Relaxed point defects in ZnGeAs2 (I-42d)

Each is one defect in a periodic cell, named by the atoms that it adds and removes. Nearby atoms may have rearranged, and its site needn't be the most stable one. Unless it was free, the lattice is the bulk crystal's, which may come from another functional.

One interstitial Ge atom (As24Ge13Zn12, charge +1, atomic moments summing to 0.6 μB), relaxed in r2SCAN+rVV10:
49
Lattice="2.8248 -8.4745 -5.579 2.8248 8.4745 -5.579 8.4745 -2.8248 5.579" pbc="T T T"
Zn 5.803 -2.779 -8.249
As 4.276 1.384 -7.018
As 4.139 -4.332 -6.926
As 7.12 -1.336 -6.918
Zn 2.876 2.762 -5.67
Ge 5.686 -5.665 -5.584
Zn 8.485 -2.802 -5.551
Ge 5.658 0.025 -5.566
Ge 11.267 -0.045 -5.52
Zn 2.931 8.365 -5.494
As 4.287 4.25 -4.258
As 4.265 -7.06 -4.177
As 12.656 -4.265 -4.182
As 7.086 -4.236 -4.192
As 4.252 -1.41 -4.197
As 7.089 1.43 -4.19
As 9.848 -1.411 -4.109
Ge 5.635 2.816 -2.851
Ge 5.692 -8.457 -2.81
Zn 2.856 -5.635 -2.805
Zn 8.491 -5.638 -2.797
Ge 5.67 -2.824 -2.809
Ge 11.278 -2.837 -2.772
Zn 2.872 0.002 -2.793
Zn 8.436 0.005 -2.75
As 6.935 4.399 -1.593
As 7.122 -7.091 -1.403
As 4.282 -4.248 -1.416
As 9.877 -4.232 -1.382
As 1.451 -1.426 -1.433
As 7.049 -1.417 -1.375
As 4.267 1.428 -1.412
As 9.84 1.491 -1.425
As 9.742 -10.15 -1.157
Ge 8.287 3.014 -0.192
Ge 2.903 -2.792 -0.058
Zn 5.692 -5.667 -0.031
Zn 11.28 -5.621 0.018
Ge 8.471 -2.823 -0.012
Zn 5.719 0.086 -0.006
As 4.27 -1.33 1.335
As 9.901 -7.083 1.387
As 7.074 -4.244 1.375
As 7.141 1.465 1.415
As 9.84 -1.431 1.454
Ge 9.86 1.451 1.488
Ge 8.499 -5.65 2.748
Zn 5.653 -2.783 2.669
Ge 8.219 -0.247 2.975

As in place of one Zn atom (As25Ge12Zn11, charge +3), relaxed in r2SCAN+rVV10:
48
Lattice="2.8248 -8.4745 -5.579 2.8248 8.4745 -5.579 8.4745 -2.8248 5.579" pbc="T T T"
As 5.655 -0.008 -11.148
Zn 5.734 -2.845 -8.345
Ge 8.476 -0.07 -8.332
Zn 5.558 2.864 -8.338
As 4.226 -4.216 -6.987
As 7.039 -1.418 -6.92
As 4.242 1.408 -6.95
Ge 5.682 -5.615 -5.665
Zn 8.456 -2.863 -5.567
Zn 2.839 2.844 -5.592
Zn 8.456 2.805 -5.602
Ge 5.627 0.002 -5.549
Ge 11.247 0.012 -5.505
Ge 5.694 5.625 -5.513
As 7.023 -4.26 -4.16
As 4.206 -1.428 -4.175
As 9.842 -1.433 -4.172
As 7.066 1.409 -4.193
As 4.242 4.224 -4.183
As 4.254 -7.001 -4.144
As 12.682 -4.29 -4.133
Zn 8.473 -5.635 -2.798
Ge 5.637 -2.809 -2.797
Ge 11.279 -2.763 -2.769
Zn 8.441 -0.002 -2.796
Zn 2.856 0.083 -2.831
Ge 5.663 2.812 -2.814
Ge 11.218 2.819 -2.833
Zn 8.464 5.557 -2.811
As 9.855 -9.87 -1.422
As 7.077 -7.077 -1.419
As 4.225 -4.22 -1.415
As 9.888 -4.24 -1.416
As 1.464 -1.426 -1.44
As 7.052 -1.415 -1.396
As 4.264 1.409 -1.398
As 9.888 1.385 -1.416
As 7.038 4.222 -1.39
Ge 8.464 2.788 -0.077
Zn 11.291 -5.63 -0.018
Ge 8.484 -2.811 -0.036
Zn 5.678 0.014 0.004
As 7.057 -4.233 1.334
As 9.881 -7.025 1.388
As 4.279 -1.394 1.426
As 9.9 -1.404 1.355
As 7.072 1.43 1.418
Ge 8.543 0.015 2.741

As in place of one Ge atom (As25Ge11Zn12, charge +1), relaxed in r2SCAN+rVV10:
48
Lattice="2.8248 -8.4745 -5.579 2.8248 8.4745 -5.579 8.4745 -2.8248 5.579" pbc="T T T"
Zn 5.617 -2.832 -8.378
As 4.236 -4.253 -6.973
As 7.068 -1.423 -6.991
As 4.236 1.41 -6.987
Ge 5.651 -5.646 -5.579
Zn 8.489 -2.834 -5.562
As 5.652 -0.004 -5.571
As 4.233 -7.065 -4.199
As 7.065 -4.237 -4.182
As 12.722 -4.238 -4.204
As 4.212 -1.425 -4.162
As 9.901 -1.414 -4.177
As 7.083 1.426 -4.163
As 4.231 4.243 -4.181
Ge 5.658 -8.451 -2.81
Zn 2.857 -5.649 -2.8
Zn 8.475 -5.647 -2.793
Ge 11.295 -2.864 -2.807
Ge 5.669 -2.834 -2.785
Zn 2.814 0.032 -2.781
Zn 8.475 -0.037 -2.778
Ge 5.625 2.829 -2.782
As 9.883 -9.885 -1.4
As 7.073 -7.072 -1.392
As 4.23 -4.225 -1.394
As 9.88 -4.243 -1.384
As 1.42 -1.427 -1.407
As 7.056 -1.422 -1.374
As 4.235 1.41 -1.378
As 9.88 1.408 -1.405
As 7.069 4.23 -1.403
Ge 8.488 -8.478 -0.002
Zn 11.295 -5.671 -0.011
Zn 5.661 -5.642 -0.029
Ge 2.822 -2.822 0.001
Ge 8.474 -2.83 0.006
Zn 5.651 0.002 0.017
Zn 11.286 0 0.016
Ge 8.472 2.816 -0.003
As 9.888 -7.069 1.414
As 7.052 -4.242 1.397
As 4.23 -1.415 1.403
As 9.878 -1.41 1.4
As 7.058 1.417 1.399
Ge 8.468 -5.652 2.78
Zn 5.651 -2.819 2.784
Ge 8.465 0 2.781
Zn 8.482 -2.823 5.556

Zn in place of one As atom (As23Ge12Zn13, charge +1), relaxed in r2SCAN+rVV10:
48
Lattice="2.8248 -8.4745 -5.579 2.8248 8.4745 -5.579 8.4745 -2.8248 5.579" pbc="T T T"
Zn 5.705 -2.786 -8.397
Ge 8.351 -0.099 -8.223
Zn 5.466 2.898 -8.207
As 4.224 -4.15 -7.07
As 4.244 1.308 -6.923
As 7.061 -1.548 -6.826
Ge 5.496 -5.625 -5.664
Zn 2.836 2.809 -5.556
Zn 8.494 2.779 -5.573
Zn 8.502 -2.95 -5.473
Ge 5.666 -0.068 -5.504
Ge 11.268 -0.028 -5.522
Ge 5.668 5.63 -5.535
As 6.982 -4.333 -4.173
As 12.701 -4.236 -4.157
As 7.072 1.398 -4.159
As 4.248 4.22 -4.177
Zn 4.367 -7.052 -4.114
As 9.867 -1.45 -4.134
As 4.198 -1.436 -4.147
Zn 8.423 -5.703 -2.781
Ge 11.261 -2.863 -2.762
Ge 5.647 -2.845 -2.804
Zn 2.835 0.031 -2.786
Zn 8.453 -0.019 -2.757
Ge 5.651 2.812 -2.778
Ge 11.309 2.839 -2.761
Zn 8.485 5.647 -2.767
As 9.881 -9.8 -1.414
As 7.049 -7.145 -1.377
As 4.259 -4.261 -1.39
As 9.821 -4.26 -1.388
As 1.467 -1.41 -1.364
As 7.015 -1.418 -1.369
As 9.913 1.388 -1.394
As 4.201 1.452 -1.384
As 7.084 4.222 -1.383
Zn 11.088 5.521 -0.173
Zn 11.299 -5.634 -0.032
Ge 8.449 -2.814 0.006
Zn 5.587 0.01 0.001
Ge 8.491 2.797 -0.011
As 9.905 -7.066 1.37
As 7.056 -4.243 1.401
As 9.874 -1.416 1.401
As 7.036 1.42 1.364
As 4.199 -1.378 1.452
Ge 8.477 0.054 2.746

Zn in place of one As atom (As23Ge12Zn13, charge -1), relaxed in r2SCAN+rVV10:
48
Lattice="2.8248 -8.4745 -5.579 2.8248 8.4745 -5.579 8.4745 -2.8248 5.579" pbc="T T T"
Zn 5.69 -2.771 -8.413
Zn 5.49 2.745 -8.372
Ge 8.395 0.089 -8.311
As 4.292 -4.184 -7.03
As 7.108 -1.459 -6.933
As 4.221 1.322 -6.925
Ge 5.611 -5.645 -5.567
Zn 2.875 -2.813 -5.614
Ge 5.685 -0.059 -5.552
Zn 2.83 2.826 -5.569
Zn 8.535 -2.834 -5.545
Zn 13.983 -2.695 -5.516
Zn 4.267 -7.114 -4.256
As 7.103 -4.236 -4.207
As 12.69 -4.245 -4.221
As 9.932 -1.408 -4.17
As 7.092 1.411 -4.202
As 4.258 4.241 -4.208
As 4.232 -1.418 -4.147
Zn 8.445 -5.677 -2.787
Ge 5.677 -2.863 -2.823
Ge 11.287 -2.875 -2.79
Zn 8.486 -0.005 -2.795
Ge 5.671 2.822 -2.82
Zn 2.836 0.021 -2.743
As 9.854 -9.858 -1.476
As 4.24 -4.313 -1.474
As 7.11 -7.122 -1.356
As 9.861 -4.253 -1.386
As 7.048 -1.421 -1.397
As 9.903 1.419 -1.403
As 4.252 1.48 -1.398
As 7.085 4.238 -1.418
As 1.381 -1.34 -1.308
Ge 8.529 -8.471 0.014
Zn 5.69 -5.669 -0.034
Ge 2.832 -2.836 -0.036
Ge 8.477 -2.809 -0.001
Zn 5.605 -0.009 -0.018
Ge 8.456 2.807 -0.01
As 9.929 -7.026 1.396
As 7.053 -4.224 1.375
As 4.162 -1.377 1.383
As 9.894 -1.403 1.408
As 7.035 1.395 1.375
Zn 5.613 -2.799 2.726
Ge 8.493 -5.598 2.81
Ge 8.488 0.047 2.779

Zn in place of one As atom (As23Ge12Zn13, charge -3), relaxed in r2SCAN+rVV10:
48
Lattice="2.8248 -8.4745 -5.579 2.8248 8.4745 -5.579 8.4745 -2.8248 5.579" pbc="T T T"
Zn 5.593 0.115 -11.003
Zn 5.574 2.735 -8.481
Zn 5.664 -2.82 -8.374
Ge 8.374 0.017 -8.438
As 4.257 -4.213 -6.975
As 7.087 -1.458 -6.944
As 4.217 1.374 -6.932
Ge 5.661 -0.046 -5.569
Zn 2.812 2.813 -5.551
Ge 5.541 -5.7 -5.499
Zn 2.827 -2.86 -5.542
Zn 8.492 -2.84 -5.537
As 12.683 -4.257 -4.189
As 7.07 -4.248 -4.202
As 9.917 -1.425 -4.165
As 7.105 1.391 -4.205
As 4.256 4.234 -4.193
Zn 4.216 -7.054 -4.135
As 4.221 -1.422 -4.134
Zn 8.407 -5.687 -2.763
Ge 5.632 -2.909 -2.788
Ge 11.287 -2.867 -2.76
Zn 8.475 -0.031 -2.768
Ge 5.678 2.796 -2.809
Zn 2.83 0.003 -2.695
As 4.149 -4.34 -1.458
As 9.883 -9.923 -1.395
As 7.025 -7.162 -1.408
As 9.854 -4.273 -1.366
As 7.023 -1.451 -1.378
As 9.877 1.418 -1.376
As 4.24 1.488 -1.37
As 7.081 4.216 -1.387
As 1.341 -1.31 -1.262
Zn 5.661 -5.676 -0.082
Ge 8.496 -8.464 -0.012
Ge 2.856 -2.795 -0.007
Ge 8.459 -2.834 0.021
Zn 5.564 -0.049 0.016
Ge 8.43 2.78 0.045
As 9.837 -7.045 1.445
As 7.027 -4.266 1.367
As 9.874 -1.418 1.437
As 7.001 1.356 1.417
As 4.219 -1.452 1.478
Ge 8.483 -5.598 2.813
Zn 5.67 -2.846 2.78
Ge 8.458 0.005 2.829

Zn in place of one As atom (As23Ge12Zn13, charge -2, atomic moments summing to 0.5 μB), relaxed in r2SCAN+rVV10:
48
Lattice="2.8248 -8.4745 -5.579 2.8248 8.4745 -5.579 8.4745 -2.8248 5.579" pbc="T T T"
Zn 5.686 -2.782 -8.409
Zn 5.565 2.736 -8.433
As 4.283 -4.183 -7.016
As 7.109 -1.445 -6.954
As 4.231 1.361 -6.937
Zn 2.856 -2.828 -5.583
Zn 8.524 -2.826 -5.556
Ge 5.679 -0.046 -5.572
Zn 2.83 2.825 -5.568
Ge 5.581 -5.661 -5.547
Zn 14.039 -2.695 -5.498
Zn 4.235 -7.063 -4.211
As 7.097 -4.234 -4.218
As 12.698 -4.236 -4.222
As 9.937 -1.411 -4.179
As 7.104 1.408 -4.214
As 4.264 4.243 -4.208
As 4.234 -1.41 -4.148
Ge 5.568 -8.409 -2.819
Zn 8.434 -5.675 -2.784
Ge 5.667 -2.875 -2.818
Ge 11.301 -2.862 -2.783
Zn 8.491 -0.012 -2.795
Ge 5.679 2.813 -2.824
Zn 2.833 0.02 -2.73
As 4.206 -4.306 -1.468
As 9.869 -9.875 -1.446
As 7.074 -7.137 -1.389
As 9.868 -4.255 -1.386
As 7.043 -1.423 -1.399
As 9.898 1.423 -1.399
As 4.248 1.49 -1.393
As 7.089 4.232 -1.415
As 1.367 -1.335 -1.306
Zn 5.685 -5.659 -0.063
Ge 8.521 -8.454 -0.002
Ge 2.85 -2.81 -0.026
Ge 8.476 -2.811 -0.004
Zn 5.593 -0.015 -0.008
Ge 8.453 2.804 0.005
As 9.9 -7.033 1.421
As 7.053 -4.234 1.365
As 4.203 -1.409 1.417
As 9.886 -1.4 1.414
As 7.029 1.388 1.386
Zn 5.647 -2.814 2.741
Ge 8.494 -5.6 2.797
Ge 8.48 0.038 2.796

Zn in place of one Ge atom (As24Ge11Zn13, charge -2), relaxed in r2SCAN+rVV10:
48
Lattice="2.8248 -8.4745 -5.579 2.8248 8.4745 -5.579 8.4745 -2.8248 5.579" pbc="T T T"
Zn 5.637 -0.006 -11.12
Zn 5.715 -2.819 -8.356
Ge 8.462 -0.063 -8.364
Zn 5.586 2.812 -8.357
As 4.247 -4.239 -6.972
As 7.05 -1.389 -6.964
As 4.236 1.383 -6.963
Ge 5.656 -5.661 -5.578
Zn 2.845 -2.802 -5.554
Zn 8.44 -2.81 -5.628
Zn 5.649 0.001 -5.591
Ge 11.273 0.001 -5.576
Zn 2.861 2.806 -5.619
Ge 5.662 5.626 -5.576
Zn 8.467 2.785 -5.522
As 4.243 -7.065 -4.162
As 7.049 -4.222 -4.182
As 4.261 -1.408 -4.202
As 9.841 -1.411 -4.199
As 7.039 1.388 -4.189
As 4.249 4.212 -4.184
As 12.697 -4.232 -4.136
Zn 8.466 -5.638 -2.794
Ge 5.583 -2.83 -2.807
Ge 11.289 -2.758 -2.784
Zn 2.835 -0.071 -2.803
Zn 8.471 0.054 -2.801
Ge 5.707 2.809 -2.813
Ge 11.299 2.822 -2.788
As 9.884 -9.88 -1.383
As 7.052 -7.075 -1.411
As 4.237 -4.28 -1.378
As 9.893 -4.225 -1.402
As 1.403 -1.423 -1.362
As 7.073 -1.44 -1.427
As 4.233 1.419 -1.422
As 9.891 1.422 -1.364
As 7.063 4.239 -1.374
Ge 8.483 -2.818 -0.003
Zn 5.665 -0.003 -0.047
Ge 8.484 2.846 0.008
As 9.877 -7.051 1.374
As 7.07 -4.234 1.395
As 4.263 -1.407 1.369
As 9.907 -1.411 1.403
As 7.059 1.41 1.386
Zn 5.647 -2.823 2.789
Ge 8.481 -0.001 2.784

Zn in place of one Ge atom (As24Ge11Zn13, charge -1, atomic moments summing to 0.6 μB), relaxed in r2SCAN+rVV10:
48
Lattice="2.8248 -8.4745 -5.579 2.8248 8.4745 -5.579 8.4745 -2.8248 5.579" pbc="T T T"
Zn 5.637 -0.003 -11.131
Zn 5.695 -2.825 -8.372
Ge 8.467 -0.051 -8.366
Zn 5.6 2.818 -8.368
As 4.247 -4.236 -6.979
As 7.03 -1.386 -6.993
As 4.259 1.384 -6.984
Ge 5.654 -5.66 -5.579
Zn 2.843 -2.809 -5.555
Zn 8.43 -2.798 -5.613
Ge 11.277 0.002 -5.573
Zn 2.865 2.793 -5.598
Ge 5.664 5.63 -5.57
Zn 5.651 -0.005 -5.547
Zn 8.477 2.79 -5.525
As 4.241 -7.067 -4.176
As 7.048 -4.218 -4.19
As 12.697 -4.227 -4.153
As 4.256 -1.419 -4.205
As 9.841 -1.406 -4.202
As 7.045 1.406 -4.194
As 4.258 4.206 -4.186
Zn 8.466 -5.637 -2.795
Ge 5.586 -2.835 -2.793
Ge 11.287 -2.772 -2.776
Zn 2.837 -0.07 -2.799
Zn 8.465 0.047 -2.796
Ge 5.706 2.812 -2.79
Ge 11.299 2.82 -2.775
As 9.883 -9.88 -1.389
As 7.056 -7.069 -1.412
As 4.235 -4.281 -1.379
As 9.886 -4.229 -1.402
As 1.408 -1.422 -1.364
As 7.071 -1.439 -1.427
As 4.233 1.416 -1.423
As 9.89 1.408 -1.369
As 7.067 4.255 -1.375
Ge 8.481 -2.82 0.005
Zn 5.661 -0.005 -0.045
Ge 8.479 2.84 0.019
As 9.874 -7.045 1.373
As 7.07 -4.236 1.395
As 4.266 -1.407 1.369
As 9.908 -1.416 1.402
As 7.053 1.407 1.385
Zn 5.651 -2.82 2.787
Ge 8.48 -0.001 2.787

Ge in place of one Zn atom (As24Ge13Zn11, charge +2), relaxed in r2SCAN+rVV10:
48
Lattice="2.8248 -8.4745 -5.579 2.8248 8.4745 -5.579 8.4745 -2.8248 5.579" pbc="T T T"
Zn 5.701 -2.834 -8.348
Ge 8.473 -0.053 -8.349
Zn 5.583 2.85 -8.347
As 4.229 -4.228 -6.98
As 4.24 1.406 -6.955
As 7.049 -1.418 -6.936
Ge 5.666 -5.634 -5.634
Zn 8.461 -2.856 -5.567
Ge 5.641 0.002 -5.56
Zn 2.836 2.837 -5.584
Ge 11.267 0.008 -5.533
Ge 5.671 5.635 -5.535
As 4.235 -7.033 -4.16
As 7.033 -4.254 -4.168
As 12.705 -4.256 -4.157
As 4.219 -1.418 -4.18
As 9.856 -1.423 -4.18
As 7.064 1.417 -4.189
As 4.235 4.232 -4.177
Zn 8.473 -5.641 -2.799
Ge 5.639 -2.816 -2.797
Ge 11.286 -2.778 -2.78
Zn 8.451 0.002 -2.797
Zn 2.846 0.053 -2.814
Ge 5.654 2.816 -2.804
Ge 11.236 2.824 -2.823
Zn 8.464 5.584 -2.812
As 9.864 -9.881 -1.415
As 7.07 -7.075 -1.415
As 4.22 -4.223 -1.409
As 9.891 -4.238 -1.414
As 1.435 -1.419 -1.422
As 7.057 -1.415 -1.398
As 4.254 1.409 -1.393
As 9.887 1.394 -1.408
As 7.048 4.225 -1.391
Ge 8.473 2.803 -0.051
Zn 5.635 -5.662 -0.025
Zn 11.297 -5.633 -0.012
Ge 8.484 -2.815 -0.029
Ge 0.002 -0.003 -0.001
Zn 5.675 0.01 0.005
As 7.055 -4.233 1.345
As 9.882 -7.033 1.392
As 4.263 -1.401 1.41
As 9.899 -1.41 1.37
As 7.075 1.425 1.411
Ge 8.522 0.005 2.756

Ge in place of one Zn atom (As24Ge13Zn11, charge +1, atomic moments summing to 0.6 μB), relaxed in r2SCAN+rVV10:
48
Lattice="2.8248 -8.4745 -5.579 2.8248 8.4745 -5.579 8.4745 -2.8248 5.579" pbc="T T T"
Ge 8.479 -0.032 -8.364
Zn 5.605 2.825 -8.365
Zn 5.708 -2.839 -8.347
As 4.235 -4.229 -6.982
As 4.237 1.406 -6.953
As 7.066 -1.408 -6.949
Ge 5.647 -5.646 -5.613
Zn 8.471 -2.842 -5.568
Ge 5.645 -0.004 -5.565
Ge 11.246 0.057 -5.569
Zn 2.825 2.825 -5.569
Zn 8.465 2.814 -5.563
Ge 5.713 5.59 -5.571
As 4.226 -7.068 -4.179
As 7.041 -4.242 -4.185
As 4.222 -1.419 -4.182
As 9.872 -1.405 -4.188
As 7.058 1.41 -4.173
As 4.246 4.231 -4.189
As 12.684 -4.273 -4.117
Zn 8.469 -5.635 -2.799
Ge 5.642 -2.827 -2.797
Ge 11.279 -2.786 -2.777
Zn 2.846 0.038 -2.811
Zn 8.466 0.002 -2.787
Ge 5.65 2.822 -2.798
Ge 11.289 2.818 -2.803
Zn 8.466 5.635 -2.798
As 9.811 -9.785 -1.424
As 7.03 -7.031 -1.412
As 4.265 -4.283 -1.415
As 9.878 -4.226 -1.4
As 1.52 -1.488 -1.417
As 7.057 -1.419 -1.396
As 4.244 1.415 -1.392
As 9.895 1.408 -1.395
As 7.056 4.241 -1.399
Zn 11.296 -5.636 -0.017
Ge 8.464 -2.823 -0.005
Zn 5.658 -0.001 -0.005
Ge 8.467 2.82 -0.034
As 9.887 -7.048 1.384
As 7.06 -4.236 1.399
As 4.25 -1.414 1.39
As 9.877 -1.409 1.395
As 7.054 1.43 1.385
Ge 8.484 0.033 2.755
Ge 8.449 -2.862 5.507
